Relaxed structures: F-43m BP(111)B on P63mc AlN(0001)A

4 cells of BP(111)B on 4 of AlN(0001)A, with [01-1] along [11-20]; the film is strained by −3.1% and −3.1% in the plane and +0.8% along its normal. The learned potential PET-MAD placed the film on the substrate, for up to three pairs of terminations. DFT then relaxed up to 6 Å on each side of the interface, with the rest of the substrate held and the rest of the film rigid, and the same atoms of each slab alone.

The interface (36 Al, 36 B, 36 N and 36 P atoms), relaxed in r2SCAN+rVV10:
144
Lattice="6.2031 0 0 -3.1016 5.3721 0 0 0 60.48" pbc="T T F"
Al 4.652 2.683 7.762
N 4.652 1.018 8.603
N -0.111 3.517 8.607
N 3.21 3.516 8.606
N 1.548 0.893 8.848
Al 1.549 4.474 9.005
Al 0.085 1.739 9.364
Al 3.015 1.738 9.364
Al -1.552 4.575 9.364
N 1.549 4.475 11.021
N -0.009 1.795 11.227
N 3.11 1.794 11.227
N -1.552 4.465 11.227
Al 1.55 0.893 11.781
Al 4.651 0.88 11.764
Al 0.01 3.589 11.763
Al 3.088 3.586 11.761
N 1.551 0.895 13.657
N 4.652 0.895 13.657
N 0 3.581 13.657
N 3.102 3.581 13.657
Al 0 1.791 14.246
Al 3.102 1.791 14.246
Al -1.551 4.477 14.246
Al 1.551 4.477 14.246
N 0 1.791 16.143
N 3.102 1.791 16.143
N -1.551 4.477 16.143
N 1.551 4.477 16.143
Al 1.551 0.895 16.732
Al 4.652 0.895 16.732
Al 0 3.581 16.732
Al 3.102 3.581 16.732
N 1.551 0.895 18.629
N 4.652 0.895 18.629
N 0 3.581 18.629
N 3.102 3.581 18.629
Al 0 1.791 19.218
Al 3.102 1.791 19.218
Al -1.551 4.477 19.218
Al 1.551 4.477 19.218
N 0 1.791 21.115
N 3.102 1.791 21.115
N -1.551 4.477 21.115
N 1.551 4.477 21.115
Al 1.551 0.895 21.704
Al 4.652 0.895 21.704
Al 0 3.581 21.704
Al 3.102 3.581 21.704
N 1.551 0.895 23.601
N 4.652 0.895 23.601
N 0 3.581 23.601
N 3.102 3.581 23.601
Al -0.004 1.793 24.195
Al 3.106 1.793 24.195
Al -1.551 4.472 24.195
Al 1.551 4.477 24.166
N 1.551 4.477 26.035
N -0.01 1.797 26.104
N 3.111 1.796 26.104
N -1.551 4.465 26.104
Al 1.551 0.895 26.656
Al 4.652 0.857 26.678
Al 0.033 3.601 26.679
Al 3.068 3.601 26.679
N 1.55 0.895 28.531
N 4.652 0.723 28.591
N 0.149 3.667 28.591
N 2.952 3.667 28.591
Al 0.016 1.781 29.113
Al 3.085 1.781 29.112
Al -1.551 4.496 29.113
B 1.55 4.477 29.097
P 1.55 4.477 31.277
P -0.005 1.794 31.454
P 3.105 1.794 31.454
P -1.552 4.472 31.454
B -1.55 2.686 32.141
B 1.552 2.713 32.082
B 0.024 5.358 32.081
B 3.078 5.358 32.082
P 1.55 2.702 34.043
P 0.012 5.365 34.042
P 3.087 5.365 34.043
P 4.651 2.686 34.076
B 1.552 0.895 34.706
B 4.653 0.892 34.741
B 0.003 3.582 34.741
B 3.1 3.582 34.741
P 1.55 0.895 36.686
P 4.652 0.895 36.686
P 0 3.581 36.686
P 3.101 3.581 36.686
B 0 1.79 37.366
B 3.101 1.79 37.366
B -1.551 4.476 37.366
B 1.55 4.476 37.366
P 0 1.79 39.321
P 3.101 1.79 39.321
P -1.551 4.476 39.321
P 1.55 4.476 39.321
B 0 0 40.001
B 3.101 0 40.001
B -1.551 2.686 40.001
B 1.55 2.686 40.001
P 3.101 0 41.957
P 6.203 0 41.957
P 1.55 2.686 41.957
P 4.652 2.686 41.957
B 1.55 0.895 42.637
B 4.652 0.895 42.637
B 0 3.581 42.637
B 3.101 3.581 42.637
P 1.55 0.895 44.592
P 4.652 0.895 44.592
P 0 3.581 44.592
P 3.101 3.581 44.592
B 0 1.79 45.272
B 3.101 1.79 45.272
B -1.551 4.476 45.272
B 1.55 4.476 45.272
P 0 1.79 47.227
P 3.101 1.79 47.227
P -1.551 4.476 47.227
P 1.55 4.476 47.227
B 0 0 47.907
B 3.101 0 47.907
B -1.551 2.686 47.907
B 1.55 2.686 47.907
P 0 0.009 49.853
P 3.101 0.003 49.886
P -1.546 2.687 49.852
P 1.546 2.686 49.853
B 1.54 0.905 50.543
B 4.662 0.905 50.541
B 0 3.573 50.541
B 3.102 3.586 50.48
P 3.096 3.582 52.512
P 1.445 0.953 52.573
P 4.747 0.957 52.57
P -0.004 3.463 52.571
B 3.094 1.747 52.774
B -1.517 4.498 52.773
B 1.507 4.502 52.775

The strained slab of F-43m BP(111)B alone (36 B and 36 P atoms), relaxed in r2SCAN+rVV10:
72
Lattice="6.2031 0 0 -3.1016 5.3721 0 0 0 35.84" pbc="T T F"
B -0.002 5.37 6.848
P -0.002 1.788 7.385
P 3.1 1.749 7.659
P -1.519 4.494 7.659
P 1.515 4.494 7.658
B -0.002 0.072 8.235
B -1.488 2.646 8.235
B 1.484 2.646 8.235
B -0.002 5.37 8.584
P 1.547 2.682 10.242
P 4.651 2.683 10.242
P 3.099 5.37 10.242
P -0.003 5.369 10.424
B 3.098 3.578 10.934
B 1.526 0.905 10.969
B 4.671 0.905 10.969
B -0.003 3.553 10.969
P 1.547 0.892 12.918
P 4.648 0.892 12.918
P -0.004 3.578 12.918
P 3.098 3.578 12.918
B -0.004 1.787 13.599
B 3.098 1.787 13.599
B -1.555 4.473 13.599
B 1.547 4.473 13.599
P -0.004 1.787 15.554
P 3.098 1.787 15.554
P -1.555 4.473 15.554
P 1.547 4.473 15.554
B 1.547 2.683 16.234
B 4.649 2.683 16.234
B -0.004 5.369 16.234
B 3.098 5.369 16.234
P 1.547 2.683 18.189
P 4.648 2.683 18.189
P -0.004 5.369 18.189
P 3.098 5.369 18.189
B 1.547 0.892 18.869
B 4.649 0.892 18.869
B -0.004 3.578 18.869
B 3.098 3.578 18.869
P 1.547 0.892 20.824
P 4.648 0.892 20.824
P -0.004 3.578 20.824
P 3.098 3.578 20.824
B -0.004 1.787 21.504
B 3.098 1.787 21.504
B -1.555 4.473 21.504
B 1.547 4.473 21.504
P -0.004 1.787 23.459
P 3.098 1.787 23.459
P -1.555 4.473 23.459
P 1.547 4.473 23.459
B 1.547 2.683 24.139
B 4.649 2.683 24.139
B -0.004 5.369 24.139
B 3.098 5.369 24.139
P -0.004 0.006 26.085
P 3.098 0 26.119
P -1.55 2.684 26.085
P 1.543 2.683 26.085
B 3.098 3.583 26.712
B 1.536 0.902 26.775
B 4.659 0.902 26.774
B -0.004 3.57 26.773
P 3.092 3.579 28.744
P 1.441 0.95 28.806
P 4.743 0.954 28.803
P -0.007 3.46 28.803
B 3.091 1.744 29.006
B -1.52 4.495 29.006
B 1.503 4.499 29.007

The interface (36 Al, 36 B, 36 N and 36 P atoms), relaxed in r2SCAN+rVV10:
144
Lattice="6.2031 0 0 -3.1016 5.3721 0 0 0 60.48" pbc="T T F"
N 1.55 0.866 7.391
N -0.026 3.592 7.391
N 3.122 3.594 7.388
Al -1.552 4.475 7.838
Al 0.213 1.912 7.924
Al 2.885 1.915 7.923
Al 1.548 4.227 7.923
N -0.023 1.776 9.778
N 3.123 1.777 9.777
N -1.551 4.476 9.806
N 1.55 4.501 9.777
Al 1.55 0.866 10.353
Al 4.651 0.894 10.378
Al -0.026 3.595 10.352
Al 3.126 3.595 10.353
N 1.551 0.895 12.25
N 4.652 0.895 12.25
N 0 3.581 12.25
N 3.102 3.581 12.25
Al 0 1.791 12.838
Al 3.102 1.791 12.838
Al -1.551 4.477 12.838
Al 1.551 4.477 12.838
N 0 1.791 14.735
N 3.102 1.791 14.735
N -1.551 4.477 14.735
N 1.551 4.477 14.735
Al 1.551 0.895 15.324
Al 4.652 0.895 15.324
Al 0 3.581 15.324
Al 3.102 3.581 15.324
N 1.551 0.895 17.221
N 4.652 0.895 17.221
N 0 3.581 17.221
N 3.102 3.581 17.221
Al 0 1.791 17.81
Al 3.102 1.791 17.81
Al -1.551 4.477 17.81
Al 1.551 4.477 17.81
N 0 1.791 19.707
N 3.102 1.791 19.707
N -1.551 4.477 19.707
N 1.551 4.477 19.707
Al 1.551 0.895 20.296
Al 4.652 0.895 20.296
Al 0 3.581 20.296
Al 3.102 3.581 20.296
N 1.551 0.895 22.193
N 4.652 0.895 22.193
N 0 3.581 22.193
N 3.102 3.581 22.193
Al 0 1.791 22.782
Al 3.102 1.791 22.782
Al -1.551 4.477 22.782
Al 1.551 4.477 22.782
N 0 1.791 24.665
N 3.101 1.784 24.689
N -1.545 4.48 24.689
N 1.545 4.48 24.689
Al 3.101 3.582 25.243
Al 1.534 0.905 25.273
Al 4.669 0.905 25.273
Al 0 3.563 25.274
N 3.101 3.582 27.128
N 1.519 0.914 27.181
N 4.683 0.914 27.182
N 0 3.546 27.182
Al 3.101 1.791 27.688
Al -1.551 4.478 27.688
Al 1.55 4.477 27.689
Al 0 1.791 27.937
P 3.101 1.776 30.026
P -1.538 4.486 30.026
P 1.538 4.484 30.026
N -0.001 1.792 30.05
B 0 0.202 30.618
B -1.375 2.585 30.618
B 1.377 2.585 30.618
B 0.002 5.371 30.705
P 0 0.037 32.59
P 3.101 0 32.64
P -1.52 2.668 32.59
P 1.518 2.668 32.59
B 3.103 3.58 33.217
B 1.552 0.894 33.311
B 4.657 0.895 33.311
B 0.003 3.578 33.311
P 1.551 0.895 35.243
P 4.652 0.895 35.243
P 0 3.581 35.243
P 3.101 3.581 35.243
B 0 1.791 35.923
B 3.101 1.791 35.923
B -1.551 4.477 35.923
B 1.551 4.477 35.923
P 0 1.791 37.878
P 3.101 1.791 37.878
P -1.551 4.477 37.878
P 1.551 4.477 37.878
B 0 0 38.558
B 3.101 0 38.558
B -1.551 2.686 38.558
B 1.551 2.686 38.558
P 0 0 40.513
P 3.101 0 40.513
P -1.551 2.686 40.513
P 1.551 2.686 40.513
B 1.551 0.895 41.193
B 4.652 0.895 41.193
B 0 3.582 41.193
B 3.101 3.582 41.193
P 1.551 0.895 43.148
P 4.652 0.895 43.148
P 0 3.581 43.148
P 3.101 3.581 43.148
B 0 1.791 43.828
B 3.101 1.791 43.828
B -1.551 4.477 43.828
B 1.551 4.477 43.828
P 0 1.791 45.783
P 3.101 1.791 45.783
P -1.551 4.477 45.783
P 1.551 4.477 45.783
B 0 0 46.464
B 3.101 0 46.464
B -1.551 2.686 46.464
B 1.551 2.686 46.464
P 3.101 0.035 48.415
P 1.579 2.673 48.408
P 4.625 2.676 48.41
P 0.002 0.002 48.459
B 0.001 3.583 48.88
B 1.542 0.902 49.153
B 4.663 0.897 49.154
B 3.102 3.595 49.151
P -0.004 3.586 50.727
P 1.515 0.89 51.241
P 4.671 0.892 51.243
P 3.104 3.623 51.233
B 3.091 1.805 51.432
B -1.396 4.399 51.739
B 1.387 4.394 51.745
B -0.01 1.98 51.751
P -0.003 3.589 53.118

The strained slab of F-43m BP(111)B alone (36 B and 36 P atoms), relaxed in r2SCAN+rVV10:
72
Lattice="6.2031 0 0 -3.1016 5.3721 0 0 0 38.4" pbc="T T F"
P 3.102 1.746 7.356
P -1.514 4.488 7.355
P 1.508 4.498 7.351
B 3.082 0.006 8.329
B 2.216 3.064 8.573
B 3.989 3.065 8.569
B 3.1 4.599 8.572
P -0.008 5.37 10.292
P 1.586 2.704 10.382
P 4.612 2.703 10.382
P 3.098 5.322 10.381
B 1.554 0.886 11.016
B 4.643 0.883 11.014
B -0.001 3.586 11.014
B 3.101 3.575 11.168
P 1.547 0.892 13.017
P 4.648 0.892 13.017
P -0.004 3.578 13.017
P 3.098 3.578 13.017
B -0.004 1.788 13.697
B 3.098 1.788 13.697
B -1.555 4.474 13.697
B 1.547 4.474 13.697
P -0.004 1.788 15.652
P 3.098 1.788 15.652
P -1.555 4.474 15.652
P 1.547 4.474 15.652
B 1.547 2.683 16.332
B 4.648 2.683 16.332
B -0.004 5.369 16.332
B 3.098 5.369 16.332
P 1.547 2.683 18.287
P 4.648 2.683 18.287
P -0.004 5.369 18.287
P 3.098 5.369 18.287
B 1.547 0.892 18.967
B 4.648 0.892 18.967
B -0.004 3.578 18.967
B 3.098 3.578 18.967
P 1.547 0.892 20.922
P 4.648 0.892 20.922
P -0.004 3.578 20.922
P 3.098 3.578 20.922
B -0.004 1.788 21.602
B 3.098 1.788 21.602
B -1.555 4.474 21.602
B 1.547 4.474 21.602
P -0.004 1.788 23.557
P 3.098 1.788 23.557
P -1.555 4.474 23.557
P 1.547 4.474 23.557
B 1.547 2.683 24.238
B 4.648 2.683 24.238
B -0.004 5.369 24.238
B 3.098 5.369 24.238
P 3.097 0.032 26.189
P 1.575 2.67 26.182
P 4.621 2.673 26.183
P 3.099 5.371 26.232
B -0.003 3.58 26.654
B 1.538 0.899 26.927
B 4.659 0.894 26.928
B 3.099 3.592 26.924
P -0.008 3.583 28.501
P 1.512 0.887 29.015
P 4.667 0.889 29.017
P 3.1 3.62 29.006
B 3.088 1.802 29.206
B -0.014 1.977 29.525
B -1.399 4.396 29.513
B 1.383 4.391 29.519
P -0.007 3.586 30.892
